Relaxed crystal structures

DyNiIn (P-62m), relaxed in r2SCAN:
{"group": "P-62m", "cell": {"a": 7.405, "c": 3.749}, "sites": [["Dy", "3f", 0.4114, 0, 0], ["Ni", "1a", 0, 0, 0], ["Ni", "2d", "1/3", "2/3", 0.5], ["In", "3g", 0.7463, 0, 0.5]]}

CaMgNi (P-62m), relaxed in r2SCAN:
{"group": "P-62m", "cell": {"a": 7.246, "c": 4.137}, "sites": [["Ca", "3f", 0.4137, 0, 0], ["Ni", "1a", 0, 0, 0], ["Ni", "2d", "1/3", "2/3", 0.5], ["Mg", "3g", 0.7577, 0, 0.5]]}

La3Ni2IrAl3 (P-62m), relaxed in r2SCAN:
{"group": "P-62m", "cell": {"a": 7.123, "c": 4.19}, "sites": [["La", "3f", 0.4283, 0, 0], ["Ir", "1a", 0, 0, 0], ["Ni", "2d", "1/3", "2/3", 0.5], ["Al", "3g", 0.7775, 0, 0.5]]}

AcNiAl (P-62m), relaxed in r2SCAN:
{"group": "P-62m", "cell": {"a": 7.407, "c": 4.158}, "sites": [["Ac", "3f", 0.4253, 0, 0], ["Ni", "1a", 0, 0, 0], ["Ni", "2d", "1/3", "2/3", 0.5], ["Al", "3g", 0.7876, 0, 0.5]]}

Sm3Ni2RuAl3 (P-62m), relaxed in r2SCAN:
{"group": "P-62m", "cell": {"a": 7.107, "c": 3.948}, "sites": [["Sm", "3f", 0.426, 0, 0], ["Ru", "1a", 0, 0, 0], ["Ni", "2d", "1/3", "2/3", 0.5], ["Al", "3g", 0.7675, 0, 0.5]]}

La3Mg3Ni2Ag (P-62m), relaxed in r2SCAN:
{"group": "P-62m", "cell": {"a": 7.708, "c": 4.1}, "sites": [["La", "3f", 0.4277, 0, 0], ["Ag", "1a", 0, 0, 0], ["Ni", "2d", "1/3", "2/3", 0.5], ["Mg", "3g", 0.7583, 0, 0.5]]}

La3Mg3Ni2Al (P-62m), relaxed in r2SCAN:
{"group": "P-62m", "cell": {"a": 7.471, "c": 4.362}, "sites": [["La", "3f", 0.4322, 0, 0], ["Al", "1a", 0, 0, 0], ["Ni", "2d", "1/3", "2/3", 0.5], ["Mg", "3g", 0.7579, 0, 0.5]]}

Ac3Mg3Ni2Zn (P-62m), relaxed in r2SCAN:
{"group": "P-62m", "cell": {"a": 7.789, "c": 4.294}, "sites": [["Ac", "3f", 0.4266, 0, 0], ["Zn", "1a", 0, 0, 0], ["Ni", "2d", "1/3", "2/3", 0.5], ["Mg", "3g", 0.7672, 0, 0.5]]}

Ac3Mg3Ni2Ag (P-62m), relaxed in r2SCAN:
{"group": "P-62m", "cell": {"a": 7.902, "c": 4.231}, "sites": [["Ac", "3f", 0.4281, 0, 0], ["Ag", "1a", 0, 0, 0], ["Ni", "2d", "1/3", "2/3", 0.5], ["Mg", "3g", 0.7653, 0, 0.5]]}

La3Mg3Ni2Au (P-62m), relaxed in r2SCAN:
{"group": "P-62m", "cell": {"a": 7.674, "c": 4.091}, "sites": [["La", "3f", 0.4256, 0, 0], ["Au", "1a", 0, 0, 0], ["Ni", "2d", "1/3", "2/3", 0.5], ["Mg", "3g", 0.761, 0, 0.5]]}

La3Mg3Ni2Au (P-6), relaxed in r2SCAN:
{"group": "P-6", "cell": {"a": 7.77, "c": 4.018}, "sites": [["La", "3j", 0.426, 0.0206, 0], ["Ni", "1a", 0, 0, 0], ["Au", "1d", "1/3", "2/3", 0.5], ["Ni", "1f", "2/3", "1/3", 0.5], ["Mg", "3k", 0.7686, -0.0059, 0.5]]}

La3Mg3Ni2Au (Pnma), relaxed in r2SCAN:
{"group": "Pnma", "cell": {"a": 7.129, "b": 13.759, "c": 8.443}, "sites": [["La", "4c", 0.0437, 0.25, 0.6858], ["La", "8d", 0.0495, 0.5743, 0.6692], ["Mg", "4c", 0.1432, 0.25, 0.0637], ["Mg", "8d", 0.1188, 0.583, 0.0586], ["Au", "4c", 0.7657, 0.25, 0.1205], ["Ni", "8d", 0.7434, 0.5845, 0.114]]}
